Relaxed structures from a DFT study of interstitial H at the coincidence interface of tetragonal MoSi2(110) with two sheets of graphene

They can include metastable forms and reference structures, such as a clean host or a free molecule. Learned potentials proposed many of the starting structures, and made any amorphous part.

A periodic cell (C52HMo24Si48), relaxed in r2SCAN+rVV10 with the first 38 atoms held:
125
Lattice="9.0194 0 0 4.4882 7.8234 0 0.1431 -0.2157 21.3268" pbc="T T T"
C 0.229 -0.022 15.705
C 7.858 0.377 15.692
C 2.656 0.578 15.69
C 1.267 0.98 15.689
C 5.082 1.182 15.696
C 3.694 1.58 15.695
C 7.508 1.781 15.691
C 6.119 2.185 15.692
C 9.935 2.381 15.688
C 8.547 2.784 15.687
C 3.344 2.985 15.715
C 10.973 3.387 15.701
C 5.771 3.59 15.687
C 4.384 3.991 15.701
C 8.198 4.189 15.678
C 6.811 4.592 15.677
C 10.623 4.79 15.678
C 9.237 5.19 15.684
C 4.03 5.392 15.701
C 11.661 5.792 15.689
C 6.461 5.994 15.694
C 5.07 6.396 15.718
C 8.884 6.595 15.711
C 7.495 6.999 15.694
C 11.312 7.197 15.695
C 9.923 7.601 15.713
Si 2.821 0.325 19.046
Si 11.767 5.507 19.044
Si 7.336 0.313 19.058
Si 5.017 1.593 19.059
Si 9.534 1.587 19.059
Mo 2.789 2.919 19.106
Mo 7.305 2.905 19.115
Si 5.071 4.234 19.056
Si 9.578 4.234 19.067
Si 7.263 5.503 19.064
Mo 5.035 6.819 19.105
Mo 9.533 6.828 19.109
Si 2.662 0.525 2.224
Si 7.173 0.525 2.227
Si 4.901 1.821 2.224
Si 9.41 1.82 2.226
Mo 2.649 3.128 2.222
Mo 7.159 3.129 2.222
Si 4.907 4.437 2.225
Si 9.417 4.436 2.226
Si 7.145 5.733 2.225
Si 11.655 5.733 2.224
Mo 4.894 7.04 2.222
Mo 9.403 7.041 2.222
Mo 3.786 1.172 4.477
Mo 8.292 1.175 4.479
Si 1.531 2.479 4.476
Si 6.046 2.482 4.482
Si 3.771 3.778 4.477
Si 8.276 3.775 4.483
Mo 6.029 5.083 4.475
Mo 10.536 5.084 4.477
Si 3.777 6.393 4.481
Si 8.286 6.393 4.48
Si 6.014 7.687 4.481
Si 10.525 7.688 4.482
Si 4.892 1.816 6.748
Mo 2.652 3.127 6.705
Mo 7.163 3.124 6.735
Si 9.432 4.442 6.747
Mo 9.406 7.036 6.721
Mo 4.889 7.054 6.712
Si 2.677 0.529 6.753
Si 7.183 0.531 6.769
Si 9.408 1.816 6.761
Si 4.917 4.447 6.756
Si 7.138 5.724 6.757
Si 11.655 5.731 6.757
Mo 3.794 1.168 8.91
Mo 8.307 1.181 8.934
Mo 6.025 5.063 8.913
Mo 10.548 5.079 8.907
Si 1.572 2.495 8.983
Si 6.074 2.453 8.992
Si 3.727 3.755 8.959
Si 8.338 3.752 8.972
Si 3.81 6.399 9
Si 8.315 6.393 8.99
Si 6.012 7.648 8.968
Si 10.509 7.646 8.999
H 6.234 3.776 10.149
C 3.85 0.008 12.398
C 2.462 0.412 12.402
C 6.278 0.609 12.403
C 4.89 1.012 12.405
C 8.706 1.213 12.374
C 7.315 1.614 12.394
C 2.113 1.818 12.406
C 9.745 2.218 12.388
C 4.539 2.417 12.429
C 3.151 2.819 12.426
C 6.965 3.018 12.432
C 9.391 3.62 12.392
C 8.004 4.02 12.414
C 2.802 4.222 12.413
C 10.432 4.623 12.383
C 5.225 4.824 12.441
C 3.839 5.225 12.429
C 7.653 5.425 12.41
C 6.264 5.827 12.417
C 10.079 6.028 12.389
C 8.689 6.427 12.4
C 12.507 6.628 12.408
C 11.118 7.031 12.401
C 5.913 7.232 12.41
C 13.545 7.631 12.401
C 5.578 3.419 12.451
Mo 3.922 0.959 21.309
Mo 8.434 0.954 21.311
Si 1.681 2.27 21.273
Si 6.191 2.268 21.275
Si 3.901 3.556 21.272
Si 8.411 3.554 21.276
Mo 6.168 4.868 21.311
Mo 10.678 4.869 21.31
Si 3.924 6.18 21.271
Si 8.433 6.182 21.275
Si 6.145 7.467 21.271
Si 10.654 7.467 21.273

A periodic cell (C52HMo24Si48), relaxed in r2SCAN+rVV10 with the first 38 atoms held:
125
Lattice="9.0194 0 0 4.4882 7.8234 0 0.1431 -0.2157 21.3268" pbc="T T T"
C 0.229 -0.022 15.705
C 7.858 0.377 15.692
C 2.656 0.578 15.69
C 1.267 0.98 15.689
C 5.082 1.182 15.696
C 3.694 1.58 15.695
C 7.508 1.781 15.691
C 6.119 2.185 15.692
C 9.935 2.381 15.688
C 8.547 2.784 15.687
C 3.344 2.985 15.715
C 10.973 3.387 15.701
C 5.771 3.59 15.687
C 4.384 3.991 15.701
C 8.198 4.189 15.678
C 6.811 4.592 15.677
C 10.623 4.79 15.678
C 9.237 5.19 15.684
C 4.03 5.392 15.701
C 11.661 5.792 15.689
C 6.461 5.994 15.694
C 5.07 6.396 15.718
C 8.884 6.595 15.711
C 7.495 6.999 15.694
C 11.312 7.197 15.695
C 9.923 7.601 15.713
Si 2.821 0.325 19.046
Si 11.767 5.507 19.044
Si 7.336 0.313 19.058
Si 5.017 1.593 19.059
Si 9.534 1.587 19.059
Mo 2.789 2.919 19.106
Mo 7.305 2.905 19.115
Si 5.071 4.234 19.056
Si 9.578 4.234 19.067
Si 7.263 5.503 19.064
Mo 5.035 6.819 19.105
Mo 9.533 6.828 19.109
Si 2.659 0.523 2.225
Si 7.171 0.523 2.224
Si 4.897 1.82 2.223
Si 9.409 1.819 2.223
Mo 2.647 3.128 2.221
Mo 7.156 3.127 2.221
Si 4.904 4.436 2.225
Si 9.416 4.436 2.226
Si 7.142 5.732 2.224
Si 11.653 5.732 2.223
Mo 4.891 7.039 2.222
Mo 9.4 7.04 2.221
Mo 3.78 1.171 4.477
Mo 8.289 1.172 4.475
Si 1.529 2.479 4.478
Si 6.037 2.478 4.473
Si 3.764 3.776 4.479
Si 8.275 3.775 4.475
Mo 6.024 5.083 4.476
Mo 10.536 5.084 4.477
Si 3.774 6.392 4.48
Si 8.283 6.391 4.479
Si 6.009 7.687 4.484
Si 10.52 7.684 4.479
Si 7.187 0.529 6.747
Si 4.894 1.815 6.748
Mo 2.644 3.135 6.721
Mo 7.156 3.126 6.707
Si 4.917 4.446 6.747
Si 9.415 4.434 6.72
Mo 4.9 7.045 6.718
Mo 9.408 7.029 6.721
Si 2.671 0.527 6.752
Si 9.403 1.817 6.762
Si 7.136 5.727 6.762
Si 11.655 5.731 6.777
Mo 3.785 1.162 8.897
Mo 8.285 1.185 8.915
Si 8.279 3.781 8.938
Mo 6.018 5.076 8.914
Si 1.561 2.489 9
Si 6.052 2.486 8.968
Si 3.772 3.729 8.96
Mo 10.578 5.105 8.954
Si 3.808 6.416 9.05
Si 8.305 6.404 8.997
Si 5.999 7.681 8.991
Si 10.494 7.711 8.96
H 11.65 5.729 10.232
C 0.166 -0.069 12.41
C 3.98 0.132 12.414
C 2.591 0.535 12.41
C 6.407 0.732 12.417
C 5.019 1.135 12.415
C 8.836 1.336 12.393
C 7.445 1.737 12.401
C 2.242 1.94 12.42
C 9.875 2.341 12.412
C 4.669 2.54 12.422
C 3.282 2.943 12.434
C 7.096 3.141 12.417
C 5.709 3.541 12.414
C 9.522 3.743 12.425
C 8.134 4.143 12.42
C 2.931 4.344 12.444
C 10.56 4.746 12.437
C 5.356 4.946 12.398
C 3.967 5.348 12.433
C 7.784 5.548 12.414
C 6.395 5.951 12.395
C 10.207 6.151 12.444
C 8.82 6.551 12.43
C 12.635 6.751 12.43
C 11.245 7.154 12.44
C 6.042 7.355 12.406
Mo 3.92 0.958 21.308
Mo 8.433 0.954 21.31
Si 1.679 2.269 21.272
Si 6.189 2.268 21.273
Si 3.9 3.556 21.272
Si 8.41 3.554 21.275
Mo 6.166 4.867 21.312
Mo 10.677 4.868 21.31
Si 3.923 6.18 21.27
Si 8.432 6.182 21.274
Si 6.144 7.466 21.27
Si 10.652 7.466 21.273

A slab (C52Mo24Si48), relaxed in r2SCAN+rVV10 with the first 38 atoms held:
124
Lattice="9.0194 0 0 4.4882 7.8234 0 0 0 30.99" pbc="T T F"
C 7.858 0.377 9.85
C 2.656 0.578 9.848
C 1.267 0.98 9.848
C 7.508 1.781 9.849
C 9.935 2.381 9.847
C 8.547 2.784 9.845
C 5.771 3.59 9.845
C 8.198 4.189 9.836
C 6.811 4.592 9.836
C 10.623 4.79 9.837
C 9.237 5.19 9.842
C 11.661 5.792 9.847
C 5.082 1.182 9.855
C 3.694 1.58 9.854
C 6.119 2.185 9.851
C 3.344 2.985 9.873
C 1.953 3.387 9.86
C 4.384 3.991 9.859
C 4.03 5.392 9.86
C 6.461 5.994 9.852
C 5.07 6.396 9.877
C 8.884 6.595 9.87
C 7.495 6.999 9.852
C 11.312 7.197 9.853
C 9.923 7.601 9.871
C 4.717 7.801 9.863
Si 2.821 0.325 13.205
Si 7.336 0.313 13.216
Si 5.017 1.593 13.217
Si 9.534 1.587 13.218
Si 5.071 4.234 13.215
Si 9.578 4.234 13.226
Si 7.263 5.503 13.223
Si 11.767 5.507 13.202
Mo 2.789 2.919 13.265
Mo 7.305 2.905 13.273
Mo 5.035 6.819 13.263
Mo 9.533 6.828 13.267
C 4.148 0.178 6.483
C 2.76 0.579 6.483
C 6.575 0.78 6.483
C 5.186 1.181 6.483
C 9.001 1.381 6.482
C 7.613 1.783 6.483
C 2.409 1.983 6.483
C 10.04 2.385 6.483
C 4.835 2.585 6.483
C 3.447 2.986 6.484
C 7.262 3.187 6.482
C 5.873 3.588 6.483
C 9.688 3.789 6.482
C 8.3 4.19 6.482
C 3.096 4.39 6.484
C 10.727 4.792 6.483
C 5.522 4.992 6.483
C 4.134 5.394 6.484
C 7.949 5.594 6.482
C 6.561 5.995 6.483
C 10.376 6.196 6.483
C 8.987 6.597 6.484
C 12.802 6.798 6.484
C 11.414 7.199 6.484
C 6.21 7.399 6.483
C 4.821 7.801 6.484
Si 1.679 2.269 15.435
Si 6.189 2.268 15.436
Si 3.899 3.556 15.434
Si 8.409 3.554 15.438
Si 3.922 6.18 15.432
Si 8.431 6.182 15.437
Si 6.143 7.466 15.433
Si 10.652 7.466 15.435
Mo 3.92 0.958 15.471
Mo 8.432 0.954 15.472
Mo 6.165 4.867 15.473
Mo 10.676 4.868 15.472
Si 2.801 0.308 17.717
Si 7.312 0.307 17.717
Si 5.039 1.605 17.717
Si 9.55 1.604 17.717
Mo 2.788 2.912 17.714
Mo 7.298 2.912 17.714
Si 5.046 4.219 17.718
Si 9.556 4.22 17.718
Si 7.284 5.516 17.718
Si 11.794 5.516 17.717
Mo 5.032 6.823 17.713
Mo 9.542 6.824 17.713
Mo 3.92 0.956 19.97
Mo 8.43 0.956 19.97
Si 1.669 2.264 19.976
Si 6.179 2.264 19.976
Si 3.906 3.56 19.976
Si 8.416 3.56 19.976
Mo 6.165 4.867 19.971
Mo 10.674 4.868 19.97
Si 3.913 6.176 19.976
Si 8.423 6.176 19.976
Si 6.15 7.471 19.976
Si 10.66 7.471 19.976
Mo 2.788 2.912 22.215
Mo 7.297 2.912 22.215
Mo 5.032 6.823 22.215
Mo 9.541 6.823 22.215
Si 2.811 0.313 22.255
Si 7.321 0.313 22.255
Si 5.03 1.598 22.255
Si 9.539 1.598 22.255
Si 5.055 4.225 22.255
Si 9.565 4.225 22.255
Si 7.274 5.51 22.256
Si 11.784 5.51 22.255
Mo 3.92 0.956 24.41
Mo 8.43 0.956 24.41
Mo 6.164 4.867 24.41
Mo 10.674 4.867 24.41
Si 1.689 2.275 24.489
Si 6.199 2.275 24.489
Si 3.886 3.548 24.489
Si 8.396 3.548 24.489
Si 3.933 6.187 24.489
Si 8.443 6.187 24.489
Si 6.13 7.46 24.489
Si 10.64 7.46 24.489

A slab (C52HMo24Si48), relaxed in r2SCAN+rVV10 with the first 38 atoms held:
125
Lattice="9.0194 0 0 4.4882 7.8234 0 0 0 30.99" pbc="T T F"
C 7.858 0.377 9.85
C 2.656 0.578 9.848
C 1.267 0.98 9.848
C 7.508 1.781 9.849
C 9.935 2.381 9.847
C 8.547 2.784 9.845
C 5.771 3.59 9.845
C 8.198 4.189 9.836
C 6.811 4.592 9.836
C 10.623 4.79 9.837
C 9.237 5.19 9.842
C 11.661 5.792 9.847
C 5.082 1.182 9.855
C 3.694 1.58 9.854
C 6.119 2.185 9.851
C 3.344 2.985 9.873
C 1.954 3.387 9.86
C 4.384 3.991 9.859
C 4.03 5.392 9.86
C 6.461 5.994 9.852
C 5.07 6.396 9.876
C 8.884 6.595 9.87
C 7.495 6.999 9.852
C 11.312 7.197 9.853
C 9.923 7.601 9.871
C 4.717 7.801 9.863
Si 2.821 0.325 13.205
Si 7.336 0.313 13.216
Si 5.017 1.593 13.217
Si 9.534 1.587 13.218
Si 5.071 4.234 13.215
Si 9.578 4.234 13.225
Si 7.263 5.503 13.223
Si 11.767 5.507 13.202
Mo 2.789 2.919 13.265
Mo 7.305 2.905 13.273
Mo 5.035 6.819 13.263
Mo 9.533 6.828 13.267
C 4.086 0.136 6.482
C 2.697 0.537 6.482
C 6.512 0.738 6.482
C 5.124 1.139 6.482
C 8.939 1.34 6.482
C 7.55 1.741 6.482
C 2.346 1.941 6.482
C 9.977 2.343 6.482
C 4.773 2.543 6.482
C 3.385 2.945 6.483
C 7.199 3.145 6.481
C 5.811 3.547 6.482
C 9.626 3.747 6.481
C 8.238 4.148 6.481
C 3.033 4.349 6.483
C 10.664 4.75 6.482
C 5.46 4.95 6.482
C 4.072 5.352 6.483
C 7.887 5.552 6.482
C 6.498 5.954 6.482
C 10.313 6.154 6.482
C 8.925 6.555 6.483
C 12.74 6.756 6.483
C 11.351 7.157 6.483
C 6.147 7.358 6.482
C 4.759 7.759 6.483
Si 1.679 2.269 15.434
Si 6.189 2.267 15.437
Si 3.899 3.556 15.434
Si 8.409 3.554 15.439
Si 3.922 6.18 15.433
Si 8.432 6.182 15.436
Si 6.144 7.466 15.434
Si 10.652 7.466 15.434
Mo 3.92 0.958 15.471
Mo 8.432 0.954 15.469
Mo 6.166 4.867 15.473
Mo 10.676 4.868 15.472
Si 2.803 0.308 17.717
Si 7.313 0.307 17.717
Si 5.04 1.603 17.717
Si 9.55 1.603 17.717
Mo 2.789 2.912 17.713
Mo 7.301 2.908 17.712
Si 5.048 4.22 17.719
Si 9.558 4.219 17.718
Si 7.284 5.514 17.719
Si 11.795 5.515 17.717
Mo 5.032 6.825 17.712
Mo 9.543 6.823 17.712
Mo 3.922 0.955 19.972
Mo 8.432 0.955 19.974
Si 1.671 2.263 19.975
Si 6.18 2.266 19.977
Si 3.907 3.558 19.976
Si 8.415 3.561 19.977
Mo 6.167 4.867 19.962
Mo 10.676 4.867 19.972
Si 3.918 6.173 19.977
Si 8.425 6.175 19.976
Si 6.153 7.467 19.977
Si 10.662 7.471 19.975
Mo 2.786 2.909 22.21
Mo 7.296 2.917 22.222
Mo 5.038 6.816 22.222
Mo 9.547 6.824 22.21
Si 2.813 0.312 22.259
Si 7.322 0.311 22.25
Si 5.032 1.597 22.259
Si 9.543 1.598 22.25
Si 5.048 4.218 22.251
Si 9.567 4.224 22.26
Si 7.285 5.514 22.252
Si 11.786 5.509 22.259
Mo 3.923 0.955 24.418
Mo 8.433 0.954 24.401
Mo 10.677 4.866 24.418
Si 1.694 2.276 24.489
Si 6.208 2.274 24.497
Si 3.892 3.549 24.483
Si 8.394 3.541 24.498
Mo 6.167 4.866 24.458
Si 3.94 6.192 24.498
Si 8.441 6.184 24.483
Si 6.125 7.458 24.498
Si 10.639 7.457 24.489
H 6.161 4.875 26.209

A slab (C52HMo24Si48), relaxed in r2SCAN+rVV10 with the first 38 atoms held:
125
Lattice="9.0194 0 0 4.4882 7.8234 0 0 0 30.99" pbc="T T F"
C 7.858 0.377 9.85
C 2.656 0.578 9.848
C 1.267 0.98 9.848
C 7.508 1.781 9.849
C 9.935 2.381 9.847
C 8.547 2.784 9.845
C 5.771 3.59 9.845
C 8.198 4.189 9.836
C 6.811 4.592 9.836
C 10.623 4.79 9.837
C 9.237 5.19 9.842
C 11.661 5.792 9.847
C 5.082 1.182 9.855
C 3.694 1.58 9.854
C 6.119 2.185 9.851
C 3.344 2.985 9.873
C 1.954 3.387 9.86
C 4.384 3.991 9.859
C 4.03 5.392 9.86
C 6.461 5.994 9.852
C 5.07 6.396 9.876
C 8.884 6.595 9.87
C 7.495 6.999 9.852
C 11.312 7.197 9.853
C 9.923 7.601 9.871
C 4.717 7.801 9.863
Si 2.821 0.325 13.205
Si 7.336 0.313 13.216
Si 5.017 1.593 13.217
Si 9.534 1.587 13.218
Si 5.071 4.234 13.215
Si 9.578 4.234 13.225
Si 7.263 5.503 13.223
Si 11.767 5.507 13.202
Mo 2.789 2.919 13.265
Mo 7.305 2.905 13.273
Mo 5.035 6.819 13.263
Mo 9.533 6.828 13.267
H 5.051 1.15 5.01
C 5.051 1.149 6.128
C 3.982 0.116 6.444
C 6.481 0.736 6.443
C 4.689 2.596 6.443
C 2.624 0.536 6.488
C 8.876 1.345 6.515
C 7.488 1.739 6.483
C 2.273 1.953 6.476
C 9.916 2.353 6.499
C 3.316 2.97 6.483
C 7.128 3.154 6.476
C 5.728 3.562 6.487
C 9.553 3.757 6.498
C 8.158 4.147 6.498
C 2.959 4.369 6.514
C 10.585 4.771 6.498
C 5.381 4.965 6.526
C 3.999 5.364 6.526
C 7.805 5.556 6.514
C 6.423 5.963 6.526
C 10.239 6.163 6.475
C 8.836 6.563 6.483
C 12.673 6.769 6.526
C 11.288 7.173 6.487
C 6.074 7.361 6.527
C 4.688 7.767 6.527
Si 1.679 2.269 15.435
Si 6.189 2.268 15.436
Si 3.9 3.556 15.435
Si 8.409 3.554 15.438
Si 3.923 6.18 15.432
Si 8.432 6.182 15.437
Si 6.144 7.466 15.433
Si 10.652 7.466 15.434
Mo 3.92 0.958 15.471
Mo 8.432 0.954 15.472
Mo 6.166 4.867 15.473
Mo 10.676 4.868 15.472
Si 2.803 0.308 17.717
Si 7.313 0.307 17.717
Si 5.041 1.604 17.717
Si 9.551 1.603 17.717
Mo 2.789 2.912 17.714
Mo 7.299 2.911 17.714
Si 5.047 4.219 17.718
Si 9.557 4.219 17.718
Si 7.285 5.515 17.718
Si 11.795 5.516 17.717
Mo 5.034 6.823 17.713
Mo 9.543 6.824 17.713
Mo 3.922 0.955 19.97
Mo 8.432 0.956 19.97
Si 1.671 2.263 19.976
Si 6.181 2.263 19.976
Si 3.908 3.559 19.976
Si 8.418 3.559 19.976
Mo 6.167 4.867 19.971
Mo 10.676 4.867 19.97
Si 3.915 6.175 19.976
Si 8.425 6.175 19.976
Si 6.152 7.471 19.976
Si 10.662 7.471 19.976
Mo 2.79 2.911 22.215
Mo 7.3 2.911 22.215
Mo 5.034 6.823 22.215
Mo 9.544 6.823 22.215
Si 2.813 0.313 22.255
Si 7.323 0.313 22.255
Si 5.032 1.597 22.255
Si 9.542 1.597 22.255
Si 5.058 4.224 22.256
Si 9.567 4.224 22.255
Si 7.276 5.509 22.256
Si 11.786 5.509 22.255
Mo 3.923 0.955 24.41
Mo 8.433 0.955 24.41
Mo 6.167 4.867 24.41
Mo 10.677 4.867 24.41
Si 1.692 2.275 24.489
Si 6.201 2.275 24.489
Si 3.889 3.547 24.489
Si 8.398 3.547 24.489
Si 3.936 6.186 24.489
Si 8.445 6.186 24.489
Si 6.133 7.459 24.489
Si 10.642 7.459 24.489
